Relaxed crystal structures

BaNbO(IO3)5 (Cc), relaxed in r2SCAN+rVV10:
{"group": "Cc", "cell": {"a": 13.834, "b": 7.448, "c": 14.703, "beta": 112.46}, "sites": [["Ba", "4a", 0, 0.1459, 0], ["Nb", "4a", 0.1911, 0.4705, 0.9128], ["I", "4a", 0.0411, 0.3281, 0.6687], ["I", "4a", 0.0549, 0.1571, 0.2815], ["I", "4a", 0.2583, 0.149, 0.5756], ["I", "4a", 0.2969, 0.2979, 0.2236], ["I", "4a", 0.3525, 0.1238, 0.8841], ["O", "4a", 0.0249, 0.0907, 0.6459], ["O", "4a", 0.0661, 0.3676, 0.3567], ["O", "4a", 0.1113, 0.2944, 0.8043], ["O", "4a", 0.1243, 0.1153, 0.4976], ["O", "4a", 0.1595, 0.3645, 1.0033], ["O", "4a", 0.2048, 0.3905, 0.2751], ["O", "4a", 0.2137, 0.1062, 0.1676], ["O", "4a", 0.24, 0.288, 0.6683], ["O", "4a", 0.2491, 0.0189, 0.9086], ["O", "4a", 0.2821, 0.3364, 0.4966], ["O", "4a", 0.3296, 0.3551, 0.9267], ["O", "4a", 0.3809, 0.1889, 0.3368], ["O", "4a", 0.4118, 0.132, 0.1671], ["O", "4a", 0.4534, 0.4425, 0.8132], ["O", "4a", 0.4612, 0.0597, 0.9943], ["O", "4a", 0.4794, 0.234, 0.6665]]}

NbOCl3 (P-421m), no spin, relaxed in r2SCAN+rVV10:
{"group": "P-42_1m", "cell": {"a": 10.841, "c": 3.879}, "sites": [["Nb", "4e", 0.1276, 0.6276, 0.2974], ["O", "4e", 0.1154, 0.6154, 0.754], ["Cl", "4e", 0.394, 0.894, 0.7607], ["Cl", "8f", 0.3362, 0.607, 0.2468]]}

Nb4O9I2 (C2/m), relaxed in r2SCAN+rVV10:
{"group": "C2/m", "cell": {"a": 34.279, "b": 3.759, "c": 3.951, "beta": 96.88}, "sites": [["O", "2a", 0, 0, 0], ["Nb", "4i", 0.0556, 0, 0.121], ["Nb", "4i", 0.1367, 0.5, 0.0829], ["O", "4i", 0.1172, 0, 0.1174], ["O", "4i", 0.073, 0.5, 0.0789], ["O", "4i", 0.0557, 0, 0.5725], ["O", "4i", 0.1396, 0.5, 0.6354], ["I", "4i", 0.2039, 0, 0.202]]}

Nb6O12I7 (C2/m), relaxed in r2SCAN+rVV10:
{"group": "C2/m", "cell": {"a": 27.893, "b": 11.283, "c": 7.829, "beta": 93.73}, "sites": [["Nb", "4i", 0.2003, 0, 0.0117], ["Nb", "4i", 0.2, 0, 0.5115], ["Nb", "8j", 0.2001, 0.3333, 0.0119], ["Nb", "8j", 0.2002, 0.3335, 0.5117], ["O", "4i", 0.2257, 0.5, 0.991], ["O", "4i", 0.226, 0.5, 0.492], ["O", "8j", 0.2259, 0.1666, 0.9921], ["O", "8j", 0.2256, 0.1667, 0.4915], ["O", "4i", 0.1953, 0, 0.2392], ["O", "4i", 0.1955, 0, 0.7391], ["O", "8j", 0.1957, 0.3336, 0.2397], ["O", "8j", 0.1957, 0.3334, 0.7391], ["I", "4i", 0.1181, 0.5, 0.9692], ["I", "4i", 0.1183, 0.5, 0.4693], ["I", "8j", 0.1188, 0.1683, 0.9682], ["I", "8j", 0.1179, 0.1667, 0.4688], ["I", "4i", 0.0076, 0, 0.1707]]}

Nb6O12I7 (C2/m), relaxed in r2SCAN:
{"group": "C2/m", "cell": {"a": 29.718, "b": 11.312, "c": 7.88, "beta": 95.55}, "sites": [["Nb", "4i", 0.2031, 0, 0.0075], ["Nb", "4i", 0.203, 0, 0.5074], ["Nb", "8j", 0.2031, 0.3333, 0.0076], ["Nb", "8j", 0.2032, 0.3334, 0.5075], ["O", "4i", 0.2272, 0.5, 0.9892], ["O", "4i", 0.2273, 0.5, 0.4894], ["O", "8j", 0.2272, 0.1666, 0.9894], ["O", "8j", 0.2271, 0.1667, 0.4893], ["O", "4i", 0.1989, 0, 0.2323], ["O", "4i", 0.1989, 0, 0.7322], ["O", "8j", 0.199, 0.3333, 0.2324], ["O", "8j", 0.199, 0.3334, 0.7322], ["I", "4i", 0.1259, 0.5, 0.954], ["I", "4i", 0.126, 0.5, 0.454], ["I", "8j", 0.126, 0.167, 0.9538], ["I", "8j", 0.1258, 0.1667, 0.4537], ["I", "4i", 0.0127, 0, 0.1675]]}

Nb9O18I10 (P-1), relaxed in r2SCAN+rVV10:
{"group": "P-1", "cell": {"a": 5.432, "b": 24.469, "c": 18.018, "alpha": 49, "beta": 94.33, "gamma": 94.05}, "sites": [["Nb", "2i", 0.0166, 0.801, 0.4047], ["Nb", "2i", 0.5723, 0.9127, 0.4026], ["Nb", "2i", 0.1276, 0.0255, 0.3987], ["Nb", "2i", 0.6833, 0.1386, 0.3948], ["Nb", "2i", 0.2383, 0.2516, 0.3918], ["Nb", "2i", 0.793, 0.3632, 0.3918], ["Nb", "2i", 0.3485, 0.4732, 0.3949], ["Nb", "2i", 0.9047, 0.5823, 0.3989], ["Nb", "2i", 0.4612, 0.6913, 0.4029], ["O", "2i", 0.2164, 0.7148, 0.457], ["O", "2i", 0.7711, 0.8256, 0.4569], ["O", "2i", 0.3259, 0.9384, 0.4533], ["O", "2i", 0.8817, 0.0513, 0.4495], ["O", "2i", 0.4371, 0.1643, 0.4456], ["O", "2i", 0.9914, 0.2765, 0.4438], ["O", "2i", 0.5466, 0.3871, 0.4455], ["O", "2i", 0.1019, 0.4962, 0.4493], ["O", "2i", 0.6581, 0.6051, 0.4533], ["O", "2i", 0.2686, 0.8569, 0.3943], ["O", "2i", 0.8244, 0.9689, 0.3915], ["O", "2i", 0.38, 0.0816, 0.3876], ["O", "2i", 0.9353, 0.1945, 0.3843], ["O", "2i", 0.4903, 0.307, 0.3825], ["O", "2i", 0.0461, 0.4178, 0.384], ["O", "2i", 0.602, 0.5277, 0.3871], ["O", "2i", 0.1588, 0.6365, 0.3916], ["O", "2i", 0.7162, 0.7457, 0.3945], ["I", "2i", 0.2008, 0.8207, 0.2374], ["I", "2i", 0.7457, 0.9312, 0.2374], ["I", "2i", 0.3047, 0.0436, 0.2324], ["I", "2i", 0.8614, 0.1563, 0.229], ["I", "2i", 0.417, 0.2697, 0.2255], ["I", "2i", 0.9723, 0.3829, 0.2239], ["I", "2i", 0.5282, 0.4946, 0.2254], ["I", "2i", 0.085, 0.6047, 0.2288], ["I", "2i", 0.6428, 0.7141, 0.2322], ["I", "2i", 0.1698, 0.037, 0.0109]]}

Nb9O18I10 (C2/m), no spin, relaxed in r2SCAN+rVV10:
{"group": "C2/m", "cell": {"a": 25.028, "b": 33.829, "c": 3.925, "beta": 89.93}, "sites": [["Nb", "8j", 0.2082, 0.0551, 0.0519], ["Nb", "8j", 0.2012, 0.1652, 0.0491], ["Nb", "8j", 0.1922, 0.2758, 0.048], ["Nb", "8j", 0.1841, 0.3874, 0.0475], ["Nb", "4i", 0.1803, 0.5, 0.0459], ["O", "4i", 0.2383, 0, 0.9996], ["O", "8j", 0.2336, 0.1109, 0.9941], ["O", "8j", 0.2254, 0.2214, 0.9945], ["O", "8j", 0.2163, 0.3323, 0.9944], ["O", "8j", 0.2096, 0.4438, 0.9954], ["O", "8j", 0.2032, 0.0554, 0.5071], ["O", "8j", 0.1961, 0.1651, 0.5046], ["O", "8j", 0.1873, 0.2757, 0.5035], ["O", "8j", 0.1793, 0.3872, 0.5031], ["O", "4i", 0.1754, 0.5, 0.5016], ["I", "4i", 0.1205, 0, 0.994], ["I", "8j", 0.113, 0.1082, 1.0023], ["I", "8j", 0.1054, 0.2177, 0.9998], ["I", "8j", 0.0968, 0.3291, 1.0004], ["I", "8j", 0.0907, 0.4426, 0.9999], ["I", "4h", 0, 0.0395, 0.5]]}

Nb7O14I8 (C2/m), no spin, relaxed in r2SCAN+rVV10:
{"group": "C2/m", "cell": {"a": 26.797, "b": 26.305, "c": 3.927, "beta": 89.99}, "sites": [["Nb", "8j", 0.2014, 0.0712, 0.0501], ["Nb", "8j", 0.1988, 0.2136, 0.0483], ["Nb", "8j", 0.1962, 0.3565, 0.0483], ["Nb", "4i", 0.1947, 0.5, 0.0474], ["O", "4i", 0.2288, 0, 0.9974], ["O", "8j", 0.2268, 0.1428, 0.9938], ["O", "8j", 0.2241, 0.2853, 0.9943], ["O", "8j", 0.2217, 0.4283, 0.9948], ["O", "8j", 0.1969, 0.0715, 0.5051], ["O", "8j", 0.1941, 0.2135, 0.5034], ["O", "8j", 0.1917, 0.3564, 0.5034], ["O", "4i", 0.1902, 0.5, 0.5026], ["I", "4i", 0.1183, 0, 0.9953], ["I", "8j", 0.1145, 0.1414, 0.0006], ["I", "8j", 0.1123, 0.2841, -0.0009], ["I", "8j", 0.1102, 0.4277, -0.0009], ["I", "4h", 0, 0.0508, 0.5]]}

Nb9O18I10 (C2/m), relaxed in r2SCAN+rVV10:
{"group": "C2/m", "cell": {"a": 25.031, "b": 33.829, "c": 3.925, "beta": 89.91}, "sites": [["Nb", "8j", 0.2082, 0.055, 0.0518], ["Nb", "8j", 0.2012, 0.1652, 0.0491], ["Nb", "8j", 0.1922, 0.2758, 0.0482], ["Nb", "8j", 0.1841, 0.3874, 0.0479], ["Nb", "4i", 0.1803, 0.5, 0.0464], ["O", "4i", 0.2383, 0, 0.9993], ["O", "8j", 0.2336, 0.1109, 0.9939], ["O", "8j", 0.2254, 0.2214, 0.9945], ["O", "8j", 0.2163, 0.3323, 0.9946], ["O", "8j", 0.2096, 0.4438, 0.9957], ["O", "8j", 0.2032, 0.0554, 0.507], ["O", "8j", 0.1961, 0.165, 0.5046], ["O", "8j", 0.1873, 0.2757, 0.5038], ["O", "8j", 0.1793, 0.3872, 0.5035], ["O", "4i", 0.1754, 0.5, 0.5021], ["I", "4i", 0.1205, 0, 0.994], ["I", "8j", 0.1131, 0.1082, 0.0025], ["I", "8j", 0.1055, 0.2177, 1.0003], ["I", "8j", 0.0968, 0.3291, 0.001], ["I", "8j", 0.0908, 0.4426, 1.0007], ["I", "4h", 0, 0.0395, 0.5]]}

Nb2O5 (I4/mmm), relaxed in r2SCAN+rVV10:
{"group": "I4/mmm", "cell": {"a": 20.409, "c": 3.797}, "sites": [["Nb", "8i", 0.1315, 0, 0], ["Nb", "16l", 0.1351, 0.2663, 0], ["Nb", "8i", 0.4006, 0, 0], ["O", "8h", 0.07, 0.07, 0], ["O", "8h", 0.2065, 0.2065, 0], ["O", "16l", 0.0691, 0.21, 0], ["O", "16l", 0.0689, 0.3478, 0], ["O", "8j", 0.3549, 0.5, 0], ["O", "16l", 0.3515, 0.2101, 0], ["O", "8j", 0.0662, 0.5, 0]]}

Nb9O18I10 (P-1), relaxed in r2SCAN+rVV10:
{"group": "P-1", "cell": {"a": 5.432, "b": 8.481, "c": 35.138, "alpha": 93.54, "beta": 89.22, "gamma": 106.36}, "sites": [["Nb", "2i", 0.9391, 0.011, 0.1618], ["Nb", "2i", 0.6059, 0.3442, 0.1616], ["Nb", "2i", 0.2724, 0.678, 0.1617], ["Nb", "2i", 0.0452, 0.8336, 0.2408], ["Nb", "2i", 0.7118, 0.167, 0.2408], ["Nb", "2i", 0.3785, 0.5002, 0.2407], ["Nb", "2i", 0.2175, 0.224, 0.4605], ["Nb", "2i", 0.8842, 0.5573, 0.4605], ["Nb", "2i", 0.5508, 0.8907, 0.4605], ["O", "2i", 0.2431, 0.1627, 0.1581], ["O", "2i", 0.9103, 0.4958, 0.158], ["O", "2i", 0.5778, 0.8287, 0.1581], ["O", "2i", 0.0725, 0.8328, 0.1822], ["O", "2i", 0.7382, 0.1655, 0.1821], ["O", "2i", 0.4042, 0.4986, 0.1818], ["O", "2i", 0.9129, 0.0125, 0.2205], ["O", "2i", 0.5794, 0.3457, 0.2204], ["O", "2i", 0.2463, 0.679, 0.2204], ["O", "2i", 0.4073, 0.0156, 0.2445], ["O", "2i", 0.074, 0.3489, 0.2444], ["O", "2i", 0.7406, 0.6821, 0.2444], ["O", "2i", 0.5795, 0.404, 0.4568], ["O", "2i", 0.2462, 0.7374, 0.4568], ["O", "2i", 0.9128, 0.0707, 0.4568], ["O", "2i", 0.4196, 0.0801, 0.4808], ["O", "2i", 0.0863, 0.4134, 0.4808], ["O", "2i", 0.753, 0.7467, 0.4808], ["I", "2i", 0.0742, 0.8107, 0.0969], ["I", "2i", 0.7353, 0.1446, 0.097], ["I", "2i", 0.4058, 0.4783, 0.0963], ["I", "2i", 0.9127, 0.0334, 0.3058], ["I", "2i", 0.5793, 0.3669, 0.3057], ["I", "2i", 0.2461, 0.6999, 0.3057], ["I", "2i", 0.415, 0.0567, 0.3955], ["I", "2i", 0.0817, 0.39, 0.3955], ["I", "2i", 0.7483, 0.7233, 0.3955], ["I", "2i", 0.2034, 0.1304, 0.0073]]}

Nb9O18I10 (C2/m), relaxed in r2SCAN+rVV10:
{"group": "C2/m", "cell": {"a": 198.942, "b": 3.769, "c": 3.918, "beta": 89.93}, "sites": [["Nb", "4i", 0.0326, 0, 0.5606], ["Nb", "4i", 0.0465, 0.5, 0.4666], ["Nb", "4i", 0.0852, 0, 0.9634], ["Nb", "4i", 0.0991, 0.5, 0.0573], ["Nb", "4i", 0.1378, 0, 0.5546], ["Nb", "4i", 0.1517, 0.5, 0.4587], ["Nb", "4i", 0.1904, 0, 0.9561], ["Nb", "4i", 0.2043, 0.5, 0.0502], ["Nb", "4i", 0.243, 0, 0.5479], ["O", "4i", 0.0319, 0, 0.0186], ["O", "4i", 0.0362, 0.5, 0.5115], ["O", "4i", 0.0429, 0, 0.5173], ["O", "4i", 0.0471, 0.5, 1.0095], ["O", "4i", 0.0845, 0, 0.5068], ["O", "4i", 0.0888, 0.5, 0.0148], ["O", "4i", 0.0955, 0, 1.0057], ["O", "4i", 0.0998, 0.5, 0.5139], ["O", "4i", 0.1372, 0, 0.0112], ["O", "4i", 0.1414, 0.5, 0.5024], ["O", "4i", 0.1482, 0, 0.511], ["O", "4i", 0.1524, 0.5, 1.0021], ["O", "4i", 0.1898, 0, 0.4996], ["O", "4i", 0.194, 0.5, 0.0079], ["O", "4i", 0.2008, 0, 0.9984], ["O", "4i", 0.205, 0.5, 0.5068], ["O", "4i", 0.2424, 0, 0.0045], ["O", "4i", 0.2466, 0.5, 0.4956], ["I", "4i", 0.0211, 0.5, 0.5201], ["I", "4i", 0.058, 0, 0.5143], ["I", "4i", 0.0738, 0.5, 0.0131], ["I", "4i", 0.1106, 0, 1.0076], ["I", "4i", 0.1264, 0.5, 0.5064], ["I", "4i", 0.1632, 0, 0.507], ["I", "4i", 0.179, 0.5, 0.0059], ["I", "4i", 0.2158, 0, 1.0005], ["I", "4i", 0.2316, 0.5, 0.4996], ["I", "4i", 0.0063, 0, 0.1155]]}
